Relaxed surfaces of Tl2S3 (R-3m)

Miller indices refer to the conventional cell with roughly a = 3.9 Å, c = 27.1 Å. A slab's termination, or an adsorbate's site, needn't be the most stable one. Unless it was free, the lattice is the bulk crystal's, which may come from another functional.

A (0001) slab (6 S and 4 Tl atoms), relaxed in r2SCAN+rVV10 with the first 4 atoms held:
10
Lattice="3.9293 0 0 -1.9646 3.4029 0 0 0 29.2153" pbc="T T F"
Tl 0 0 12.058
S 1.965 1.134 13.331
S 0 2.269 15.884
Tl 0 0 17.157
S 0 0 7.198
Tl 1.965 1.134 8.465
S 0 2.269 10.272
S 1.965 1.134 18.943
Tl 0 2.269 20.75
S 0 0 22.017

A (1 0 -1 10) slab (36 S and 24 Tl atoms), relaxed in r2SCAN+rVV10 with the first 26 atoms held:
60
Lattice="7.8585 0 0 0 14.2855 0 0 0 26.8999" pbc="T T F"
Tl 0 8.295 11.337
Tl 3.929 8.295 11.337
Tl 0 2.513 11.425
Tl 3.929 2.513 11.425
S 0 5.404 11.381
S 3.929 5.404 11.381
S 0 10.87 11.705
S 3.929 10.87 11.705
S 1.965 2.64 13.126
S 5.894 2.64 13.126
S 1.965 8.106 13.45
S 5.894 8.106 13.45
Tl 1.965 10.997 13.406
Tl 5.894 10.997 13.406
Tl 1.965 5.215 13.494
Tl 5.894 5.215 13.494
S 1.965 13.572 13.774
S 5.894 13.572 13.774
S 0 5.342 15.194
S 3.929 5.342 15.194
S 0 10.808 15.519
S 3.929 10.808 15.519
Tl 0 13.698 15.474
Tl 3.929 13.698 15.474
Tl 0 7.917 15.563
Tl 3.929 7.917 15.563
S 0 0.609 7.057
Tl 3.929 2.638 7.052
S 2.922 13.175 7.204
S 4.936 13.175 7.204
S 0 5.371 7.462
S 3.929 5.463 7.538
Tl 0 2.939 7.553
Tl 1.94 0.021 9.264
Tl 5.918 0.021 9.264
Tl 2.034 5.684 9.25
Tl 5.824 5.684 9.25
S 2.001 2.77 9.402
S 5.857 2.77 9.402
S 1.949 8.23 9.61
S 5.909 8.23 9.61
S 0 14.127 10.915
S 3.929 14.222 10.959
S 3.929 1.989 15.94
S 0 2.085 15.985
S 1.949 7.981 17.29
S 5.909 7.981 17.29
S 2.001 13.441 17.498
S 5.857 13.441 17.498
Tl 1.94 1.905 17.636
Tl 5.918 1.905 17.636
Tl 2.034 10.527 17.649
Tl 5.824 10.527 17.649
Tl 0 13.272 19.347
S 3.929 10.748 19.362
S 0 10.84 19.438
S 2.922 3.036 19.695
S 4.936 3.036 19.695
S 0 1.317 19.842
Tl 3.929 13.574 19.848

A (11-26) slab (21 S and 14 Tl atoms), relaxed in r2SCAN+rVV10 with the first 11 atoms held:
35
Lattice="6.8057 0 0 2.2686 9.5318 0 0 0 26.6174" pbc="T T F"
S 2.269 4.673 11.519
S 3.403 1.07 12.045
Tl 6.806 6.306 12.258
Tl 1.134 2.23 12.57
S 4.537 7.465 12.782
S 5.671 3.863 13.309
S 6.806 0.26 13.835
Tl 3.403 5.496 14.048
Tl 4.537 1.42 14.36
S 7.94 6.656 14.572
S 2.269 3.053 15.099
Tl 4.346 4.817 6.968
S 7.996 5.106 7.171
S 2.225 8.949 7.504
S 3.777 7.81 8.064
S 3.6 2.408 8.449
Tl 7.276 7.189 8.464
Tl 1.4 3.513 9.068
S 5.555 5.418 9.881
S 6.872 1.759 10.244
Tl 3.45 7.114 10.54
Tl 4.59 3.008 10.737
S 7.84 8.195 10.783
S 5.771 9.063 15.835
Tl 6.753 4.718 15.88
Tl 1.087 0.612 16.078
S 4.47 5.966 16.373
S 5.787 2.307 16.736
Tl 3.137 4.213 17.549
Tl 4.066 0.536 18.153
S 7.743 5.317 18.168
S 3.029 9.447 18.554
S 4.58 8.308 19.114
S 3.346 2.619 19.446
Tl 6.997 2.908 19.649

A (0 1 -1 11) slab (36 S and 24 Tl atoms), relaxed in r2SCAN+rVV10 with the first 24 atoms held:
60
Lattice="7.8585 0 0 1.9646 15.2018 0 0 0 26.5599" pbc="T T F"
S 1.965 12.826 11.088
S 5.894 12.826 11.088
Tl 3.929 14.484 11.485
Tl 7.859 14.484 11.485
S 1.965 7.643 11.584
S 5.894 7.643 11.584
S 3.929 1.237 12.308
S 7.859 1.237 12.308
S 3.929 10.033 13.032
S 7.859 10.033 13.032
Tl 1.965 3.192 13.131
Tl 5.894 3.192 13.131
Tl 1.965 11.691 13.429
Tl 5.894 11.691 13.429
S 3.929 4.85 13.528
S 7.859 4.85 13.528
S 3.929 13.646 14.252
S 7.859 13.646 14.252
S 1.965 7.24 14.976
S 5.894 7.24 14.976
Tl 3.929 0.399 15.075
Tl 7.859 0.399 15.075
S 1.965 2.057 15.472
S 5.894 2.057 15.472
S 3.822 3.332 7.044
S 7.752 3.332 7.044
Tl 2.032 4.865 7.812
Tl 5.961 4.865 7.812
S 4.448 6.73 8.325
S 8.377 6.73 8.325
S 3.6 10.381 8.89
S 7.529 10.381 8.89
S 1.791 0.392 9.053
S 5.72 0.392 9.053
Tl 3.803 1.995 9.381
Tl 7.732 1.995 9.381
Tl 1.644 8.989 9.38
Tl 5.574 8.989 9.38
S 2.388 3.948 10.375
S 6.317 3.948 10.375
Tl 3.939 6.034 11.153
Tl 7.868 6.034 11.153
Tl 3.92 8.849 15.407
Tl 7.849 8.849 15.407
S 1.541 10.935 16.185
S 5.471 10.935 16.185
Tl 2.285 5.894 17.18
Tl 6.214 5.894 17.18
Tl 4.056 12.888 17.179
Tl 7.985 12.888 17.179
S 2.138 14.491 17.507
S 6.067 14.491 17.507
S 4.259 4.502 17.67
S 8.188 4.502 17.67
S 3.41 8.153 18.235
S 7.34 8.153 18.235
Tl 1.898 10.018 18.748
Tl 5.827 10.018 18.748
S 4.036 11.551 19.516
S 7.965 11.551 19.516
